Relaxed structures from a DFT study of these cases:
- In in place of one Rh atom 0.2 Å below the Al/Rh-terminated RhAl(110) surface
- In in place of one Rh atom 2.3 Å below the Al/Rh-terminated RhAl(110) surface
- In in place of one Rh atom 4.3 Å below the Al/Rh-terminated RhAl(110) surface

They can include metastable forms, forms that only their symmetry keeps from distorting, and reference structures, such as a clean host or a free molecule. Many lattices were held, and may come from another functional. Learned potentials proposed many of the starting structures, and made any amorphous part.

A slab (36 Al, 1 In and 35 Rh atoms), relaxed in rev-vdW-DF2 with the first 24 atoms held:
72
Lattice="8.9631 0 0 -2.9877 8.4505 0 0 0 24.1" pbc="T T F"
Rh 4.482 0 5.5
Al 1.992 0.704 5.5
Rh -0.498 1.408 5.5
Al 5.975 2.113 5.5
Rh 3.486 2.817 5.5
Al 0.996 3.521 5.5
Rh -1.494 4.225 5.5
Al 4.979 4.929 5.5
Rh 2.49 5.634 5.5
Al 0 6.338 5.5
Rh -2.49 7.042 5.5
Al 3.984 7.746 5.5
Al 0 0 7.613
Rh 6.473 0.704 7.613
Al 3.984 1.408 7.613
Rh 1.494 2.113 7.613
Al -0.996 2.817 7.613
Rh 5.477 3.521 7.613
Al 2.988 4.225 7.613
Rh 0.498 4.929 7.613
Al -1.992 5.634 7.613
Rh 4.482 6.338 7.613
Al 1.992 7.042 7.613
Rh -0.498 7.746 7.613
Rh 4.481 0 9.723
Al 1.992 0.704 9.711
Rh -0.498 1.408 9.723
Al 5.975 2.113 9.709
Rh 3.484 2.816 9.719
Al 0.997 3.519 9.715
Rh -1.494 4.226 9.725
Al 4.98 4.929 9.709
Rh 2.49 5.633 9.725
Al -0.001 6.34 9.715
Rh -2.488 7.043 9.719
Al 3.984 7.746 9.709
Al 0.007 0.003 11.836
Rh 6.473 0.704 11.823
Al 3.977 1.406 11.836
Rh 1.5 2.107 11.826
Al -0.993 2.823 11.837
Rh 5.473 3.522 11.824
Al 2.983 4.228 11.838
Rh 0.498 4.93 11.822
Al -1.987 5.632 11.838
Rh 4.486 6.337 11.824
Al 1.99 7.036 11.837
Rh -0.504 7.752 11.826
Rh -0.479 1.42 13.9
Al 5.971 2.105 13.946
Rh 3.478 2.818 13.907
Rh -1.453 4.239 13.93
Rh 2.449 5.62 13.93
Rh -2.482 7.042 13.907
Al 3.988 7.754 13.946
Rh 1.475 8.439 13.9
Al 0.996 3.533 13.962
Al 4.979 4.93 13.961
Al 0 6.327 13.961
Al 1.992 0.705 14.051
Rh 6.473 0.705 15.943
Rh 5.522 3.498 15.949
Rh 4.437 6.361 15.949
Rh 1.455 2.267 16.005
Rh -0.46 7.592 16.005
Al 0.012 0.01 16.149
Al 3.971 1.399 16.149
Al 7.903 2.696 16.126
Al 3.156 4.192 16.127
Al 6.803 5.667 16.127
Al 2.056 7.164 16.126
In 0.497 4.93 16.975

A slab (36 Al, 1 In and 35 Rh atoms), relaxed in rev-vdW-DF2 with the first 24 atoms held:
72
Lattice="8.9631 0 0 -2.9877 8.4505 0 0 0 24.1" pbc="T T F"
Rh 4.482 0 5.5
Al 1.992 0.704 5.5
Rh -0.498 1.408 5.5
Al 5.975 2.113 5.5
Rh 3.486 2.817 5.5
Al 0.996 3.521 5.5
Rh -1.494 4.225 5.5
Al 4.979 4.929 5.5
Rh 2.49 5.634 5.5
Al 0 6.338 5.5
Rh -2.49 7.042 5.5
Al 3.984 7.746 5.5
Al 0 0 7.613
Rh 6.473 0.704 7.613
Al 3.984 1.408 7.613
Rh 1.494 2.113 7.613
Al -0.996 2.817 7.613
Rh 5.477 3.521 7.613
Al 2.988 4.225 7.613
Rh 0.498 4.929 7.613
Al -1.992 5.634 7.613
Rh 4.482 6.338 7.613
Al 1.992 7.042 7.613
Rh -0.498 7.746 7.613
Rh 4.476 0.013 9.71
Al 1.989 0.703 9.713
Rh -0.498 1.408 9.731
Al 5.978 2.114 9.713
Rh 3.491 2.804 9.71
Al 0.992 3.524 9.717
Rh 7.466 4.226 9.73
Al 4.981 4.934 9.718
Rh 2.49 5.634 9.727
Al -0.002 6.333 9.717
Rh -2.486 7.041 9.73
Al 3.988 7.744 9.717
Rh 6.47 0.706 11.833
Rh 1.498 2.111 11.833
Al -0.992 2.819 11.839
Rh 5.482 3.52 11.836
Al 3.008 4.174 11.765
Al -1.991 5.634 11.844
Al 1.972 7.093 11.765
Rh -0.502 7.747 11.836
Al 5.971 8.448 11.839
Al 3.984 1.408 11.874
Rh 0.541 4.944 11.874
Rh 4.439 6.323 11.874
Rh -0.498 1.409 13.912
Rh 3.47 2.87 13.904
Rh -1.46 4.21 13.91
Rh 6.44 7.057 13.91
Rh 1.51 8.398 13.904
Al 2.008 0.71 14.013
Al 5.96 2.106 14.013
Al 0.935 3.406 14.011
Al 5.124 4.891 14.008
Al -0.144 6.376 14.008
Al 4.045 7.861 14.011
In 2.49 5.634 14.151
Rh 6.464 0.7 16.018
Rh 1.503 2.117 16.018
Rh 5.477 3.524 16.01
Rh 0.552 4.948 15.988
Rh 4.428 6.319 15.988
Rh -0.497 7.744 16.01
Al 3.984 1.408 16.217
Al -0.998 2.822 16.209
Al -1.992 5.634 16.196
Al -2.985 8.446 16.209
Al 3.027 4.119 16.578
Al 1.954 7.148 16.578

A slab (36 Al, 1 In and 35 Rh atoms), relaxed in rev-vdW-DF2 with the first 24 atoms held:
72
Lattice="8.9631 0 0 -2.9877 8.4505 0 0 0 24.1" pbc="T T F"
Rh 4.482 0 5.5
Al 1.992 0.704 5.5
Rh -0.498 1.408 5.5
Al 5.975 2.113 5.5
Rh 3.486 2.817 5.5
Al 0.996 3.521 5.5
Rh -1.494 4.225 5.5
Al 4.979 4.929 5.5
Rh 2.49 5.634 5.5
Al 0 6.338 5.5
Rh -2.49 7.042 5.5
Al 3.984 7.746 5.5
Al 0 0 7.613
Rh 6.473 0.704 7.613
Al 3.984 1.408 7.613
Rh 1.494 2.113 7.613
Al -0.996 2.817 7.613
Rh 5.477 3.521 7.613
Al 2.988 4.225 7.613
Rh 0.498 4.929 7.613
Al -1.992 5.634 7.613
Rh 4.482 6.338 7.613
Al 1.992 7.042 7.613
Rh -0.498 7.746 7.613
Al 2 0.707 9.719
Rh -0.498 1.408 9.726
Al 5.967 2.107 9.718
Rh 3.483 2.82 9.724
Al 0.997 3.521 9.708
Rh 7.453 4.218 9.706
Al 4.976 4.931 9.709
Rh 2.492 5.636 9.729
Al 0.002 6.339 9.707
Rh -2.476 7.049 9.709
Al 3.985 7.747 9.712
Rh 1.498 8.445 9.727
Al 0.013 0.005 11.835
Rh 6.47 0.689 11.836
Al 3.982 1.399 11.843
Rh 1.503 2.129 11.824
Al 7.958 2.818 11.824
Rh 5.455 3.523 11.823
Rh 0.496 4.931 11.803
Al -1.991 5.632 11.822
Rh 4.489 6.346 11.817
Rh -0.485 7.736 11.822
Al 2.97 4.277 11.886
Al 2.008 6.994 11.898
Rh -0.47 1.43 13.886
Al 5.987 2.12 13.938
Rh 3.455 2.829 13.896
Al 1.013 3.601 13.945
Rh -1.494 4.231 13.871
Al 4.925 4.957 13.943
Rh -2.462 7.043 13.886
Rh 1.466 8.435 13.897
Al 1.99 0.701 13.96
Al 0.074 6.296 13.976
Al 3.942 7.679 13.973
Rh 6.495 0.719 15.922
Rh 5.469 3.54 15.917
Al 8.903 0 16.008
Rh 1.509 2.146 16.006
Rh 0.453 4.877 15.998
Rh 4.539 6.324 15.969
Rh -0.549 7.741 16.029
Al 4.06 1.449 16.05
Al 7.93 2.801 16.135
Al 2.998 4.249 16.13
Al 6.964 5.609 16.098
In 2.016 7.015 16.641
Al 1.962 0.742 17.883

A slab (36 Al, 1 In and 35 Rh atoms), relaxed in rev-vdW-DF2 with the first 24 atoms held:
72
Lattice="8.9631 0 0 -2.9877 8.4505 0 0 0 24.1" pbc="T T F"
Rh 4.482 0 5.5
Al 1.992 0.704 5.5
Rh -0.498 1.408 5.5
Al 5.975 2.113 5.5
Rh 3.486 2.817 5.5
Al 0.996 3.521 5.5
Rh -1.494 4.225 5.5
Al 4.979 4.929 5.5
Rh 2.49 5.634 5.5
Al 0 6.338 5.5
Rh -2.49 7.042 5.5
Al 3.984 7.746 5.5
Al 0 0 7.613
Rh 6.473 0.704 7.613
Al 3.984 1.408 7.613
Rh 1.494 2.113 7.613
Al -0.996 2.817 7.613
Rh 5.477 3.521 7.613
Al 2.988 4.225 7.613
Rh 0.498 4.929 7.613
Al -1.992 5.634 7.613
Rh 4.482 6.338 7.613
Al 1.992 7.042 7.613
Rh -0.498 7.746 7.613
Al 1.02 3.459 9.632
Al -0.024 6.4 9.632
Rh 4.478 0.005 9.739
Rh -0.494 1.403 9.739
Al 5.981 2.116 9.714
Rh 3.493 2.814 9.742
Al 4.98 4.929 9.714
Rh 6.466 7.045 9.742
Al 3.979 7.743 9.714
Al 1.992 0.704 9.752
Rh -1.462 4.236 9.766
Rh 2.459 5.623 9.766
Rh 5.512 3.507 11.849
Rh 4.447 6.352 11.849
Al 0.017 0.007 11.88
Rh 6.473 0.704 11.852
Al 3.967 1.402 11.88
Rh 1.481 2.163 11.858
Al 7.91 2.704 11.874
Al 3.129 4.184 11.872
In 0.498 4.929 11.923
Al 6.831 5.675 11.872
Al 2.049 7.155 11.874
Rh -0.485 7.696 11.858
Rh 3.486 2.811 13.95
Rh -1.457 4.24 13.899
Rh 2.453 5.619 13.899
Rh -2.49 7.048 13.95
Rh 4.474 0.006 13.953
Rh -0.49 1.403 13.953
Al 5.982 2.12 14.035
Al 4.98 4.93 14.033
Al 3.977 7.739 14.034
Al 1.992 0.704 14.056
Al 1.027 3.431 14.19
Al -0.031 6.428 14.19
Rh 6.474 0.704 16.014
Rh 5.481 3.527 16.016
Rh 4.479 6.333 16.016
Rh 1.512 2.076 16.108
Rh 0.498 4.93 16.064
Rh -0.515 7.784 16.108
Al 4.004 1.417 16.257
Al 7.963 2.815 16.254
Al 2.991 4.226 16.252
Al 6.968 5.633 16.253
Al 1.997 7.044 16.254
Al 5.956 8.443 16.257
